Relaxed surfaces of Ba4Nb25O40 (P2/m)

Miller indices refer to the conventional cell with roughly a = 6.7 Å, b = 4.2 Å, c = 33.5 Å, beta = 90.1°. A slab's termination, or an adsorbate's site, needn't be the most stable one. Unless it was free, the lattice is the bulk crystal's, which may come from another functional.

A (001) slab (Ba4Nb25O40), relaxed in r2SCAN:
69
Lattice="4.1045 0 0 0 6.617 0 0 0 47.5568" pbc="T T F"
O 2.052 5.533 8.029
O 0 0.8 8.582
Nb 2.052 0.815 8.671
O 2.052 2.711 9.241
Nb 2.052 4.658 9.663
O 0 4.678 9.804
Nb 0 0.031 10.502
Nb 2.052 1.937 11.207
O 0 1.973 11.322
O 2.052 3.993 11.818
Nb 2.052 5.94 12.421
O 0 5.858 12.463
O 2.052 1.286 13.186
Ba 0 3.317 13.81
O 2.052 5.292 14.476
O 0 0.746 15.186
Nb 2.052 0.653 15.229
O 2.052 2.647 15.832
O 0 4.658 16.393
Nb 2.052 4.708 16.476
Nb 0 6.616 17.146
Nb 2.052 1.907 17.803
O 0 1.957 17.898
O 2.052 3.967 18.453
O 0 5.865 19.105
Nb 2.052 5.961 19.055
O 2.052 1.314 19.806
Ba 0 3.31 20.459
O 2.052 5.304 21.118
O 0 0.751 21.818
Nb 2.052 0.657 21.865
O 2.052 2.653 22.465
O 0 4.659 23.026
Nb 2.052 4.711 23.12
Nb 0 0 23.778
Nb 2.052 1.906 24.437
O 0 1.958 24.531
O 2.052 3.964 25.092
O 0 5.866 25.739
Nb 2.052 5.96 25.692
O 2.052 1.313 26.439
Ba 0 3.307 27.098
O 2.052 5.303 27.751
Nb 2.052 0.656 28.502
O 0 0.752 28.452
O 2.052 2.65 29.104
O 0 4.66 29.659
Nb 2.052 4.71 29.754
Nb 0 0.001 30.411
Nb 2.052 1.909 31.081
O 0 1.959 31.164
O 2.052 3.97 31.725
Nb 2.052 5.964 32.328
O 0 5.871 32.371
O 2.052 1.325 33.081
Ba 0 3.3 33.747
O 2.052 5.331 34.371
Nb 2.052 0.677 35.136
O 0 0.759 35.094
O 2.052 2.624 35.739
O 0 4.644 36.235
Nb 2.052 4.68 36.35
Nb 0 6.586 37.055
O 0 1.939 37.753
Nb 2.052 1.959 37.893
O 2.052 3.906 38.316
Nb 2.052 5.802 38.886
O 0 5.817 38.975
O 2.052 1.084 39.528
